Relaxed structures: Cs2SnCl2At2

In Cs2SnCl2At2, one Sn atom in 5 was replaced by Ga or Bi. All runs used one cell of 35 atoms, in which the atoms and the lattice relaxed.

Cs2SnCl2At2 (I4/mmm), relaxed in r2SCAN+D3(BJ) (our DFT code):
{"group": "I4/mmm", "cell": {"a": 5.608, "c": 19.195}, "sites": [["At", "4e", 0, 0, 0.169], ["Cl", "4c", 0, 0.5, 0], ["Cs", "4e", 0, 0, 0.3742], ["Sn", "2a", 0, 0, 0]]}

Cs2SnCl2At2 (I4/mmm), relaxed in B1WC (VASP):
{"group": "I4/mmm", "cell": {"a": 5.565, "c": 19.171}, "sites": [["At", "4e", 0, 0, 0.1673], ["Cl", "4c", 0, 0.5, 0], ["Cs", "4e", 0, 0, 0.3735], ["Sn", "2a", 0, 0, 0]]}

Ga substituting for Sn in Cs2SnCl2At2 (I4/mmm), 1 in 5, spin-polarized, relaxed in r2SCAN (our DFT code):
{"group": "I4/m", "cell": {"a": 12.524, "c": 19.294}, "sites": [["At", "4e", 0, 0, 0.1584], ["At", "16i", 0.101, 0.3, 0.3318], ["Cl", "4c", 0, 0.5, 0], ["Cl", "8h", 0.0981, 0.7999, 0.5], ["Cl", "8h", 0.0982, 0.8043, 0], ["Cs", "4e", 0, 0, 0.3724], ["Cs", "16i", 0.0995, 0.2996, 0.1244], ["Ga", "2a", 0, 0, 0], ["Sn", "8h", 0.1064, 0.3011, 0.5]]}

Ga substituting for Sn in Cs2SnCl2At2 (I4/mmm), 1 in 5, spin-polarized, relaxed in PBEsol (our DFT code):
{"group": "I4/m", "cell": {"a": 12.327, "c": 18.973}, "sites": [["At", "4e", 0, 0, 0.1601], ["At", "16i", 0.1006, 0.3003, 0.331], ["Cl", "4c", 0, 0.5, 0], ["Cl", "8h", 0.0969, 0.8063, 0], ["Cl", "8h", 0.0969, 0.7995, 0.5], ["Cs", "4e", 0, 0, 0.3718], ["Cs", "16i", 0.0996, 0.2991, 0.1252], ["Ga", "2a", 0, 0, 0], ["Sn", "8h", 0.1067, 0.3016, 0.5]]}

Ga substituting for Sn in Cs2SnCl2At2 (I4/mmm), 1 in 5, spin-polarized, relaxed in r2SCAN+D3(BJ) (our DFT code):
{"group": "I4/m", "cell": {"a": 12.419, "c": 19.093}, "sites": [["At", "4e", 0, 0, 0.1602], ["At", "16i", 0.1009, 0.3001, 0.3306], ["Cl", "4c", 0, 0.5, 0], ["Cl", "8h", 0.097, 0.7997, 0.5], ["Cl", "8h", 0.0973, 0.8059, 0], ["Cs", "4e", 0, 0, 0.3721], ["Cs", "16i", 0.0995, 0.2995, 0.1247], ["Ga", "2a", 0, 0, 0], ["Sn", "8h", 0.1067, 0.3011, 0.5]]}

Ga substituting for Sn in Cs2SnCl2At2 (I4/mmm), 1 in 5, spin-polarized, relaxed in B1WC (VASP):
{"group": "I4/m", "cell": {"a": 12.305, "c": 18.998}, "sites": [["At", "4e", 0, 0, 0.1589], ["At", "16i", 0.1011, 0.3002, 0.3316], ["Cl", "4c", 0, 0.5, 0], ["Cl", "8h", 0.0965, 0.7992, 0.5], ["Cl", "8h", 0.097, 0.8067, 0], ["Cs", "4e", 0, 0, 0.3719], ["Cs", "16i", 0.0994, 0.2994, 0.1253], ["Ga", "2a", 0, 0, 0], ["Sn", "8h", 0.1069, 0.3012, 0.5]]}

Ga substituting for Sn in Cs2SnCl2At2 (I4/mmm), 1 in 5, spin-polarized, relaxed in HSE06 (VASP):
{"group": "I4/m", "cell": {"a": 12.582, "c": 19.504}, "sites": [["At", "4e", 0, 0, 0.1552], ["At", "16i", 0.1015, 0.2995, 0.3337], ["Cl", "4c", 0, 0.5, 0], ["Cl", "8h", 0.0993, 0.803, 0], ["Cl", "8h", 0.0997, 0.8002, 0.5], ["Cs", "4e", 0, 0, 0.3718], ["Cs", "16i", 0.0994, 0.3003, 0.1257], ["Ga", "2a", 0, 0, 0], ["Sn", "8h", 0.1062, 0.301, 0.5]]}

Ga substituting for Sn in Cs2SnCl2At2 (I4/mmm), 1 in 5, spin-polarized, relaxed in LDA (CP2K):
{"group": "I4/m", "cell": {"a": 12.12, "c": 18.622}, "sites": [["At", "4e", 0, 0, 0.1628], ["At", "16i", 0.1008, 0.3006, 0.3294], ["Cl", "4c", 0, 0.5, 0], ["Cl", "8h", 0.0955, 0.8085, 0], ["Cl", "8h", 0.0962, 0.7995, 0.5], ["Cs", "4e", 0, 0, 0.3726], ["Cs", "16i", 0.0996, 0.2989, 0.1244], ["Ga", "2a", 0, 0, 0], ["Sn", "8h", 0.1076, 0.3015, 0.5]]}

Bi substituting for Sn in Cs2SnCl2At2 (I4/mmm), 1 in 5, relaxed in r2SCAN (our DFT code):
{"group": "I4/m", "cell": {"a": 12.685, "c": 19.332}, "sites": [["At", "4e", 0, 0, 0.1638], ["At", "16i", 0.101, 0.2983, 0.3315], ["Bi", "2a", 0, 0, 0], ["Cl", "4c", 0, 0.5, 0], ["Cl", "8h", 0.1002, 0.8008, 0.5], ["Cl", "8h", 0.1011, 0.7994, 0], ["Cs", "4e", 0, 0, 0.376], ["Cs", "16i", 0.1007, 0.3043, 0.1246], ["Sn", "8h", 0.0996, 0.2991, 0.5]]}

Bi substituting for Sn in Cs2SnCl2At2 (I4/mmm), 1 in 5, relaxed in PBEsol (our DFT code):
{"group": "I4/m", "cell": {"a": 12.503, "c": 18.992}, "sites": [["At", "4e", 0, 0, 0.1654], ["At", "16i", 0.1008, 0.2985, 0.3307], ["Bi", "2a", 0, 0, 0], ["Cl", "4c", 0, 0.5, 0], ["Cl", "8h", 0.0996, 0.8003, 0.5], ["Cl", "8h", 0.1005, 0.7999, 0], ["Cs", "4e", 0, 0, 0.3754], ["Cs", "16i", 0.1007, 0.3038, 0.1254], ["Sn", "8h", 0.0994, 0.2991, 0.5]]}

Bi substituting for Sn in Cs2SnCl2At2 (I4/mmm), 1 in 5, relaxed in r2SCAN+D3(BJ) (our DFT code):
{"group": "I4/m", "cell": {"a": 12.592, "c": 19.115}, "sites": [["At", "4e", 0, 0, 0.1654], ["At", "16i", 0.1011, 0.2984, 0.3302], ["Bi", "2a", 0, 0, 0], ["Cl", "4c", 0, 0.5, 0], ["Cl", "8h", 0.1001, 0.8008, 0.5], ["Cl", "8h", 0.1012, 0.7993, 0], ["Cs", "4e", 0, 0, 0.3757], ["Cs", "16i", 0.1006, 0.3041, 0.1249], ["Sn", "8h", 0.0995, 0.2991, 0.5]]}

Bi substituting for Sn in Cs2SnCl2At2 (I4/mmm), 1 in 5, relaxed in LDA (CP2K):
{"group": "I4/m", "cell": {"a": 12.305, "c": 18.625}, "sites": [["At", "4e", 0, 0, 0.1679], ["At", "16i", 0.1008, 0.2983, 0.3289], ["Bi", "2a", 0, 0, 0], ["Cl", "4c", 0, 0.5, 0], ["Cl", "8h", 0.1001, 0.8006, 0.5], ["Cl", "8h", 0.1018, 0.7977, 0], ["Cs", "4e", 0, 0, 0.3764], ["Cs", "16i", 0.1007, 0.304, 0.1247], ["Sn", "8h", 0.099, 0.2993, 0.5]]}
